Relaxed structures: R-3 CaMgC2O6(10-11) on R-3c Cr2O3(01-12)

2 cells of CaMgC2O6(10-11) on 2 of Cr2O3(01-12), with [1-210] along [2-1-10]; the film is strained by +3.0% and −1.4% in the plane and −0.1% along its normal. The learned potential PET-MAD placed the film on the substrate, for up to three pairs of terminations. DFT then relaxed up to 6 Å on each side of the interface, with the rest of the substrate held and the rest of the film rigid, and the same atoms of each slab alone.

The strained slab of R-3 CaMgC2O6(10-11) alone (20 C, 10 Ca, 10 Mg and 60 O atoms), relaxed in r2SCAN+rVV10:
100
Lattice="4.943 0 0 0 10.7281 0 0 0 33.6" pbc="T T F"
O 4.771 1.37 6.73
Ca 2.06 2.118 7.059
O 2.99 4.178 7.135
O 0.971 5.074 7.546
C 4.441 0.56 7.661
O 3.183 0.245 7.777
C 2.201 4.965 7.813
O 0.363 0.135 8.521
Mg 4.459 4.391 8.742
O 2.762 5.553 8.821
O 3.645 8.442 8.872
Mg 2.062 9.677 8.891
O 1.013 2.81 8.991
O 3.184 2.728 9.525
O 0.822 8.252 9.577
C 4.483 8.234 9.79
C 1.945 2.727 9.879
O 0.193 5.091 10.576
O 2.616 10.583 10.612
Ca 4.578 1.217 10.748
Ca 2.091 6.618 10.74
O 4.068 7.947 10.99
O 1.592 2.539 11.086
C 4.61 4.874 11.732
C 2.12 10.286 11.767
O 3.33 4.85 11.865
O 0.843 10.25 11.908
O 3.776 2.136 12.815
Mg 2.108 3.427 12.787
O 0.437 4.713 12.758
O 1.304 7.5 12.815
Mg 4.58 8.791 12.787
O 2.908 10.077 12.758
O 0.907 1.944 13.659
O 3.378 7.308 13.659
C 4.564 1.92 13.816
C 2.093 7.285 13.816
O 2.636 4.149 14.621
O 0.164 9.513 14.621
Ca 2.106 0.222 14.796
Ca 4.577 5.586 14.796
O 4.054 1.65 14.972
O 1.583 7.014 14.972
C 2.124 3.873 15.77
C 4.596 9.237 15.77
O 0.843 3.864 15.929
O 3.314 9.228 15.929
O 1.304 1.093 16.832
Mg 4.58 2.384 16.803
O 2.908 3.67 16.774
O 3.776 6.458 16.832
Mg 2.108 7.748 16.803
O 0.437 9.034 16.774
O 3.378 0.901 17.675
O 0.907 6.265 17.675
C 2.093 0.877 17.833
C 4.564 6.242 17.833
O 0.164 3.106 18.638
O 2.636 8.47 18.638
Ca 2.106 4.543 18.812
Ca 4.577 9.907 18.812
O 1.583 0.607 18.988
O 4.054 5.971 18.988
C 4.596 2.83 19.786
C 2.124 8.194 19.786
O 3.314 2.821 19.945
O 0.843 8.185 19.945
O 3.776 0.051 20.848
Mg 2.108 1.341 20.82
O 0.437 2.627 20.79
O 1.304 5.415 20.848
Mg 4.58 6.705 20.82
O 2.908 7.991 20.79
O 3.366 5.25 21.7
O 0.884 10.651 21.734
C 2.091 5.209 21.841
C 4.55 10.62 21.87
O 2.618 2.231 22.517
O 0.147 7.541 22.611
Ca 4.582 3.552 22.861
Ca 2.117 8.874 22.875
O 1.597 4.92 22.999
O 4.023 10.402 23.026
C 2.276 2.047 23.726
C 4.674 7.26 23.808
O 3.397 7.235 24.018
O 1.046 2.05 24.094
O 3.219 1.96 24.605
Mg 2.146 5.829 24.719
O 0.569 7.066 24.732
O 1.448 9.957 24.782
Mg 4.701 0.369 24.856
O 3.846 4.641 25.105
O 1.026 4.544 25.847
C 2.013 10.537 25.796
C 4.714 4.224 25.965
O 3.244 10.427 26.053
O 1.228 0.589 26.485
Ca 2.162 2.656 26.528
O 4.384 3.416 26.898
